Relaxed structures: amorphous Ta50Bi26Ti18Pb6 oxide

A learned potential made each cell by melting and quenching, and DFT then relaxed it at 0 K.

A cell of the glass, with its volume free (Bi8O66Pb2Ta16Ti6), relaxed in r2SCAN+rVV10:
98
Lattice="11.2005 0 0 0 11.2005 0 0 0 11.2005" pbc="T T T"
O 3.214 5.558 0.23
O 10.169 8.905 0.244
O 4.46 1.751 0.545
Ta 4.132 3.706 0.634
Bi 10.961 0.007 0.744
O 8.569 6.515 0.934
Ti 10.462 7.232 0.94
Bi 10.154 3.332 1.095
O 7.6 4.019 1.063
O 1.269 7.514 1.147
Ti 5.57 8.493 1.067
O 3.736 8.345 1.39
O 5.4 10.463 1.504
Ta 1.887 5.54 1.583
O 7.421 8.956 1.588
O 11.16 5.453 1.656
O 0.417 1.772 1.8
O 2.486 3.744 1.836
Ta 7.402 10.933 2.009
O 9.242 11.104 1.993
O 1.644 10.226 2.158
O 5.142 4.072 2.277
O 6.877 1.605 2.365
Pb 2.524 1.272 2.639
O 5.895 7.257 2.573
O 9.821 7.873 2.604
Ta 7.758 7.264 2.695
Ta 6.999 3.404 2.791
Ta 2.338 8.616 2.765
O 2.763 6.281 3.067
O 7.779 5.466 3.379
O 8.847 3.277 3.457
O 7.151 10.545 3.843
O 0.933 8.082 3.979
O 3.586 9.145 4.009
Ti 10.385 8.033 4.35
Bi 4.2 5.19 4.394
O 8.03 8.131 4.388
O 3.078 3.37 4.64
O 6.339 3.406 4.61
Ta 9.064 4.708 4.835
O 10.022 6.359 4.901
O 3.101 0.547 4.973
O 10.795 3.902 5.13
O 10.219 9.732 5.115
Ta 6.936 9.45 5.436
O 2.806 5.997 5.876
O 5.64 10.898 5.885
Bi 6.826 1.864 6.029
Ta 2.915 2.09 6.031
O 7.599 5.577 6.025
O 5.582 8.299 5.954
Bi 3.777 9.874 6.001
O 1.026 1.929 6.167
O 8.74 3.417 6.302
Ti 10.597 2.653 6.484
O 4.808 2.385 6.57
O 9.672 0.99 6.731
O 8.073 9.868 6.848
Ta 10.081 10.303 6.881
O 0.745 10.628 7.272
O 2.613 3.481 7.641
Ti 7.93 4.795 7.551
O 10.375 8.495 7.63
O 3.071 0.67 7.693
Ta 2.886 5.844 7.701
O 9.598 5.578 7.819
O 6.999 3.111 7.952
O 4.598 5.255 8.039
O 10.884 3.336 8.189
O 3.076 7.612 8.318
Bi 4.936 3.073 8.648
Pb 6.068 7.752 8.717
O 1.327 5.317 8.767
Ta 1.779 11.079 8.803
O 7.101 5.642 9.012
O 9.656 10.559 9.081
Ta 1.429 3.254 9.22
O 5.636 0.827 9.272
Ti 10.506 5.179 9.283
Bi 8.265 0.998 9.534
O 0.968 1.368 9.544
O 8.191 8.165 9.479
Ta 9.927 8.616 9.475
O 0.984 9.447 9.64
O 10.68 6.842 10.173
O 3.187 10.696 10.221
O 2.982 3.2 10.284
O 9.065 4.614 10.279
Bi 2.701 8.344 10.437
O 5.232 9.256 10.49
O 0.403 3.999 10.659
Ta 5.059 0.041 10.843
O 5.625 4.264 10.778
Ta 7.3 5.42 10.924
O 9.66 1.601 10.984
O 7.145 0.12 11.176
O 6.147 6.938 11.159

A cell of the glass, with its volume free (Bi9O70Pb2Ta17Ti6), relaxed in r2SCAN+rVV10:
104
Lattice="11.5558 0 0 0 11.5558 0 0 0 11.5558" pbc="T T T"
Ta 3.364 5.182 0.106
O 1.904 0.364 0.33
Ti 5.585 2.844 0.319
Ti 8.512 9.775 0.413
Ta 3.804 11.551 0.423
O 4.655 6.579 0.559
O 9.708 5.389 0.75
Pb 9.035 1.53 1.091
O 7.04 3.624 1.11
O 5.406 1.154 1.225
O 4.258 3.717 1.311
Ta 10.593 7 1.448
O 7.123 6.452 1.478
O 9.664 10.929 1.469
O 0.151 8.858 1.626
Ti 8.257 5.021 1.716
O 9.179 8.368 1.714
O 2.688 5.473 1.985
O 4.105 10.904 2.183
O 7.055 10.117 2.349
O 0.204 6.442 2.817
Ta 10.828 10.089 2.799
Ta 5.906 11.513 2.775
O 7.305 1.392 2.964
O 2.471 2.369 2.988
Ti 3.428 3.852 3.009
O 9.131 6.244 3.036
Bi 2.115 7.385 2.956
O 0.074 0.167 3.068
O 8.593 3.785 3.193
Bi 7.675 8.164 3.393
O 5.101 8.081 3.466
O 5.204 3.462 3.682
Ta 6.978 3.025 3.935
O 9.373 9.666 4.036
O 0.292 9.116 4.222
Bi 1.732 0.852 4.309
O 5.424 0.114 4.506
O 2.887 4.723 4.518
O 7.245 4.948 5.011
Bi 9.431 5.431 4.986
O 2.808 7.181 5.071
Ta 4.673 8.193 5.211
O 8.92 7.448 5.339
O 0.452 2.191 5.361
Ta 10.422 8.791 5.582
O 3.576 9.668 5.555
O 7.034 2.456 5.681
O 6.299 8.823 6.007
O 4.961 6.442 6.163
O 11.416 7.376 6.244
Ta 3.114 5.404 6.271
O 8.896 0.701 6.522
O 2.563 1.228 6.544
Ti 6.249 5.068 6.597
O 11.275 10.323 6.553
Pb 4.553 11.428 6.624
O 1.946 4.052 6.905
O 4.53 4.235 6.943
O 9.133 9.458 6.93
Bi 1.669 8.608 7.03
Ta 1.142 2.335 7.134
Ti 7.981 2.022 7.253
O 7.43 6.11 7.464
O 9.137 3.508 7.623
O 2.36 6.589 7.594
O 11.082 1.337 7.803
Bi 7.433 8.553 7.847
Ta 9.948 11.129 7.816
O 6.438 1.136 7.99
O 6.705 3.845 8.109
O 3.23 9.593 8.468
O 0.122 3.625 8.561
O 5.958 10.136 8.623
O 9.794 6.128 8.738
Bi 4.895 2.851 8.816
Ta 8.409 4.993 8.902
O 0.585 8.232 8.928
O 8.311 10.512 8.865
O 8.788 1.286 9.032
O 2.01 1.812 9.004
Ta 10.341 2.551 9.28
O 11.039 10.848 9.287
Bi 0.609 6.121 9.354
Ta 6.974 0.152 9.613
O 5.222 7.684 9.745
Ta 4.496 9.42 9.744
O 9.169 3.749 10.203
O 6.381 2.041 10.349
O 7.327 5.862 10.282
O 4.766 4.258 10.533
O 2.477 6.336 10.546
O 5.194 11.202 10.541
Bi 0.294 9.438 10.68
O 11.308 1.905 10.807
Ta 1.749 2.009 10.804
O 9.689 9.17 10.859
O 3.736 1.786 11.052
O 1.93 3.801 11.294
Ta 6.29 7.019 11.334
O 3.417 9.742 11.314
O 11.481 7.065 11.351
O 7.837 11.516 11.354
O 6.932 8.775 11.468

A cell of the glass, with its volume free (Bi8O66Pb2Ta16Ti6), relaxed in r2SCAN+rVV10:
98
Lattice="11.4094 0 0 0 11.4094 0 0 0 11.4094" pbc="T T T"
Ta 2.974 5.033 0.107
Ta 9.496 1.671 0.188
Ta 4.271 1.966 0.267
Bi 4.489 8.661 0.735
O 3.372 6.618 0.905
O 11.194 2.007 0.979
O 6.458 4.697 0.96
O 8.404 0.389 1.076
O 2.755 1.03 1.136
O 4.094 3.689 1.128
O 10.308 4.665 1.076
Ti 8.321 4.422 1.17
O 1.668 4.467 1.628
O 5.509 1.499 1.798
O 8.448 2.721 1.931
O 0.042 10.732 1.89
Ti 0.103 3.697 2.058
O 6.094 8.155 2.125
Ta 1.283 0.64 2.24
Ta 7.19 1.094 2.462
O 8.325 5.671 2.515
O 10.615 7.311 3.208
O 6.912 10.792 3.173
O 0.688 2.101 3.263
O 1.47 8.638 3.284
Bi 3.444 3.632 3.464
O 8.475 8.724 3.536
Bi 10.768 9.486 3.628
O 2.251 11.241 3.635
O 11.235 4.501 3.676
Ta 6.515 8.933 3.726
Bi 1.147 6.478 3.826
Ti 8.794 6.828 3.778
O 4.382 9.275 3.761
O 4.152 5.506 3.877
O 7.306 1.986 4.149
O 6.95 7.128 4.506
Ta 2.722 9.418 4.572
Bi 6.074 5.148 4.815
O 4.794 2.964 5.149
O 5.397 0.328 5.228
O 9.269 5.76 5.185
O 1.933 3.448 5.272
Bi 11.234 3.043 5.364
O 0.691 9.971 5.418
O 2.698 7.809 5.6
Bi 2.898 1.472 5.66
O 6.115 9.201 5.742
O 0.392 6.9 5.758
Ta 6.481 1.832 5.906
O 3.284 10.407 6.229
O 0.863 1.107 6.425
O 8.072 1.017 6.607
O 9.251 8.144 6.585
O 5.439 5.977 6.664
Ta 5.211 10.565 6.743
O 6.66 3.471 6.821
Ta 10.1 6.533 6.753
O 11.102 4.519 6.952
Ti 0.472 10.785 7.043
Ti 1.833 7.26 7.221
Pb 7.066 7.845 7.487
O 5.55 0.978 7.563
O 2.258 5.446 7.648
O 10.192 11.053 7.572
O 3.244 2.201 7.699
O 1.077 9.066 7.841
Bi 4.977 4.349 7.932
O 8.809 5.794 7.977
O 6.508 10.109 8.148
O 0.11 6.709 8.243
Ta 8.997 0.969 8.307
O 9.118 2.861 8.268
O 3.186 7.847 8.347
Ta 0.717 4.774 8.584
O 4.234 10.386 8.565
O 1.573 11.336 8.727
O 0.832 2.876 8.899
Ta 2.585 9.529 9.022
Ta 2.293 1.692 9.156
Ti 8.71 4.398 9.198
O 6.738 4.79 9.205
O 7.619 0.525 9.437
Ta 5.702 0.038 9.592
O 10.462 4.811 9.702
O 10.116 0.947 10.013
O 3.707 0.694 10.161
O 4.48 5.183 10.287
O 1.492 5.398 10.362
O 5.753 1.872 10.516
O 2.903 2.982 10.528
Ta 6.296 5.751 10.839
O 5.799 7.538 10.838
O 2.48 9.192 10.777
O 8.617 3.184 10.878
O 8.3 5.745 10.932
Pb 10.66 6.5 11.149
O 5.677 10.387 11.058

A cell of the glass, with its volume free (Bi9O70Pb2Ta17Ti6), relaxed in r2SCAN+rVV10:
104
Lattice="11.5316 0 0 0 11.5316 0 0 0 11.5316" pbc="T T T"
O 4.964 8.632 0.313
Ta 3.599 4.773 0.643
Bi 2.918 1.016 0.848
O 6.89 10.826 0.801
O 9.609 0.16 1.034
Bi 9.071 8.239 1.086
O 0.524 6.509 1.209
O 0.816 1.412 1.274
O 1.909 4.18 1.385
Ta 3.432 8.693 1.525
O 0.091 10.1 1.464
O 3.08 10.526 1.523
O 8.862 6.242 1.557
O 3.497 6.582 1.569
O 7.709 3.645 1.833
Bi 7.674 1.107 1.983
O 5.437 1.444 2.126
Ta 11.042 0.503 2.177
O 4.399 4.031 2.269
O 10.598 4.354 2.336
Ti 0.693 5.122 2.389
O 7.46 8.5 2.429
Ta 8.732 4.819 2.775
O 2.088 8.406 2.936
O 4.745 9.004 2.982
O 10.013 1.691 3.196
Ta 0.459 9.344 3.169
O 10.474 8.295 3.38
Ta 4.747 2.493 3.527
Ta 6.465 9.415 3.664
O 7.525 11.027 3.774
O 0.223 11.136 3.785
Bi 4.098 5.853 3.893
O 3.243 1.609 4.037
O 2.122 5 3.962
O 7.587 5.852 4.089
O 11.519 6.081 4.101
O 8.947 3.792 4.465
O 6.188 1.883 4.73
O 0.242 3.132 4.833
O 4.812 4.012 4.832
Ti 9.956 2.456 4.912
O 6.409 8.176 5.045
O 0.669 8.899 5.182
O 5.488 10.687 5.193
Ta 10.887 7.416 5.335
Bi 3.519 9.577 5.313
Ti 0.83 4.72 5.358
O 8.82 1.095 5.532
O 9.085 7.706 5.501
Ti 6.928 0.313 5.557
O 3.433 7.204 5.596
Ta 7.475 6.67 5.816
Pb 2.278 1.735 6.286
O 2.081 10.854 6.346
O 11.039 5.761 6.46
O 5.724 6.007 6.506
Bi 6.135 3.368 6.597
O 10.092 2.991 6.849
O 8.34 5.273 6.806
O 1.744 4.364 6.883
O 7.873 10.567 6.897
Ti 0.547 10.069 6.973
O 6.78 1.291 7.167
O 11.127 8.276 7.191
O 10.914 11.339 7.172
O 4.226 2.83 7.325
Ta 4.374 7.096 7.316
O 4.096 9.018 7.325
O 7.386 7.894 7.519
Bi 9.054 1.025 7.718
Ta 9.747 4.514 7.937
O 3.138 6.035 8.134
O 3.401 0.712 8.305
Ta 7.692 9.488 8.407
O 1.138 9.774 8.731
Ta 1.711 4.847 8.792
O 11.44 4.31 8.895
O 9.607 6.266 8.974
Ta 10.716 7.702 8.982
O 5.885 3.176 9.146
O 8.679 3.542 9.118
O 5.267 7.263 9.068
O 9.423 9.15 9.091
Ta 4.152 2.291 9.222
O 2.427 3.165 9.247
O 0.85 6.701 9.226
Bi 3.199 10.383 9.321
O 8.125 11.324 9.503
O 6.186 9.766 9.622
O 4.865 0.728 10.377
Pb 11.376 10.789 10.596
O 2.018 0.084 10.688
Bi 7.187 3.764 10.733
O 2.365 5.5 10.709
Ta 6.622 11.49 10.655
Ta 5.872 7.402 10.805
O 11.169 8.19 10.804
O 7.695 7.652 10.963
O 4.092 3.251 11.103
Ti 1.219 7.07 11.15
O 7.32 1.713 11.255
O 5.382 5.702 11.442
O 2.323 8.439 11.414

A cell of the glass, with its volume free (Bi9O70Pb2Ta17Ti6), relaxed in r2SCAN+rVV10:
104
Lattice="11.464 0 0 0 11.464 0 0 0 11.464" pbc="T T T"
Bi 9.482 5.45 0.131
O 5.511 2.28 0.22
O 10.627 1.768 0.384
O 4.99 7.216 0.463
Ta 6.231 3.854 0.585
Bi 10.71 8.907 0.558
Ta 0.787 2.837 0.711
Bi 3.127 8.176 0.816
Ti 9.095 2.279 1.23
O 4.324 9.967 1.197
O 7.746 6.19 1.252
O 8.747 8.845 1.467
O 10.922 6.604 1.57
O 1.403 4.371 1.725
O 0.217 10.438 1.722
O 10.209 3.932 1.764
O 4.912 4.611 1.824
O 1.07 1.629 2.273
O 7.236 3.219 2.256
Ta 7.565 7.721 2.408
O 8.783 1.237 2.61
O 6.065 0.234 2.8
Ta 0.046 5.247 2.771
O 3.519 7.165 2.796
Ta 4.593 10.477 2.949
Ta 1.348 11.335 2.915
O 6.133 8.942 3.003
O 3.357 0.559 3.09
O 2.559 9.746 3.104
Ta 4.644 5.773 3.272
Ta 6.975 1.773 3.437
O 6.361 6.382 3.502
O 1.064 6.408 3.908
O 8.541 7.629 4.002
O 10.148 5.303 4.216
O 5.418 2.398 4.286
O 0.77 3.934 4.384
O 0.507 0.123 4.549
Bi 3.306 2.373 4.621
O 3.829 4.652 4.574
Pb 2.261 8.249 4.82
O 0.007 8.961 4.759
O 4.658 10.016 4.919
O 8.001 1.754 5.031
Ti 9.269 6.454 5.376
O 4.635 6.834 5.433
Bi 6.266 8.424 5.357
Bi 10.991 2.488 5.488
Ti 0.541 5.484 5.585
Ti 11.282 10.24 5.844
O 9.558 11.063 5.998
O 6.892 10.705 6.072
O 8.365 5.156 6.199
O 10.859 6.748 6.244
O 3.671 0.813 6.287
O 1.29 1.892 6.517
Ta 4 5.423 6.549
O 2.105 5.86 6.482
Ta 8.207 0.702 6.603
Ta 5.064 11.086 6.682
O 3.743 3.37 6.777
O 6.161 1.41 6.881
O 11.347 4.189 6.868
O 8.421 7.72 6.857
O 1.335 10.336 6.931
O 5.783 4.725 7.116
O 9.402 2.095 7.21
O 5.063 9.081 7.242
Ti 2.495 2.076 7.834
Ta 5.567 2.914 7.846
O 10.697 9.487 7.825
Bi 7.776 5.428 8.213
O 3.959 6.24 8.265
Ta 9.146 8.547 8.384
O 7.544 9.532 8.648
O 5.072 11.11 8.573
O 8.004 0.505 8.664
O 7.185 3.221 8.731
O 1.715 3.463 8.675
Ta 0.721 10.782 8.732
Ta 0.166 4.575 8.825
Bi 2.201 7.642 8.783
O 2.217 0.53 8.878
O 9.685 4.478 8.915
O 4.291 2.292 9.02
O 0.486 6.347 9.02
O 10.897 0.565 9.075
Ta 5.535 9.213 9.173
O 6.098 7.386 9.336
Bi 9.314 2.24 9.415
O 9.243 7.155 9.558
O 3.884 8.842 9.951
O 1.043 9.458 10.028
Ti 4.749 6.46 10.292
Ta 7.946 10.916 10.278
O 9.465 9.804 10.353
O 5.642 4.881 10.521
O 2.822 6.579 10.541
O 0.047 3.991 10.673
Pb 3.914 0.765 10.792
O 6.302 10.157 10.756
O 2.199 2.209 11.276
O 8.23 0.891 11.402
O 8.139 3.617 11.42

A cell of the glass, with its volume free (Bi8O66Pb2Ta16Ti6), relaxed in r2SCAN+rVV10:
98
Lattice="11.1514 0 0 0 11.1514 0 0 0 11.1514" pbc="T T T"
O 1.652 2.498 0.13
O 7.564 5.999 0.394
O 9.612 8.454 0.737
O 8.698 0.395 0.792
Bi 5.424 3.759 0.846
O 0.738 4.531 0.977
Bi 7.371 9.771 1.015
Pb 0.52 9.473 1.074
O 3.777 2.27 1.156
O 9.827 5.941 1.167
Ta 2.141 3.372 1.808
O 3.488 4.689 1.833
Pb 3.483 7.233 1.811
O 6.335 0.279 2.017
O 1.017 7.259 2.006
O 7.623 2.862 2.159
Ta 8.093 6.093 2.34
Ti 8.319 1.196 2.502
Ta 0.133 5.726 2.519
O 7.586 7.769 2.648
Bi 4.343 0.55 2.74
O 10.05 1.647 2.805
O 1.785 1.721 2.802
O 6.62 5.063 2.939
O 8.392 10.35 3.032
O 3.127 9.576 3.216
O 1.157 4.208 3.334
O 11.086 10.292 3.269
O 9.57 5.567 3.489
O 5.022 2.616 3.587
Ta 6.705 3.267 3.843
Ta 0.371 0.986 3.89
O 7.639 1.639 4.342
Ta 9.46 9.833 4.447
O 0.81 6.283 4.463
O 9.739 8.029 4.927
O 4.6 11.074 4.896
O 1.804 0.258 5.013
Ta 2.94 9.769 5.074
O 0.23 2.567 5.17
O 10.231 0.25 5.265
Ti 0.769 4.419 5.26
O 7.161 4.197 5.419
O 3.944 8.11 5.498
O 1.3 8.777 5.467
O 8.162 10.184 5.867
Ta 0.165 7.38 5.976
O 6.735 6.991 6.144
O 2.13 4.254 6.282
O 10.619 5.371 6.272
Bi 8.496 1.197 6.489
O 3.876 2.291 6.539
O 4.958 5.36 6.5
Ti 4.601 0.656 6.64
Ta 4.916 7.333 6.874
Bi 1.481 1.783 6.981
O 3.341 10.47 6.959
Ta 6.99 4.987 7.139
O 6.365 0.965 7.196
Bi 7.892 8.416 7.381
O 10.316 8.681 7.366
O 1.102 6.938 7.534
O 8.524 3.646 7.552
O 0.121 0.252 7.744
O 8.557 6.114 7.687
O 5.674 8.887 7.716
Bi 3.907 4.047 7.88
Ti 9.862 4.765 7.904
O 0.1 3.446 8.123
O 6.093 3.567 8.083
O 3.607 7.137 8.336
O 6.125 6.309 8.531
Ta 0.038 9.811 8.648
O 8.305 0.677 8.696
O 4.361 0.823 8.729
O 1.802 9.284 8.959
O 2.184 2.552 9.07
Ta 6.346 1.387 9.204
Ta 1.954 7.137 9.332
Bi 4.188 9.842 9.465
O 1.794 5.274 9.712
O 10.235 5.183 9.757
O 8.065 7.731 9.783
O 0.004 7.719 9.86
Ta 0.644 3.672 9.989
O 10.289 10.55 10.105
O 4.951 2.613 10.169
O 6.2 10.932 10.175
Ti 9.121 1.168 10.305
O 7.541 2.25 10.43
O 10.361 2.45 10.433
Ta 6.243 6.786 10.354
Ti 3.285 1.672 10.455
Ta 9.591 7.012 10.679
O 4.948 5.55 10.88
O 2.649 7.774 10.957
O 5.484 8.327 11.019
O 3.156 11.137 10.973
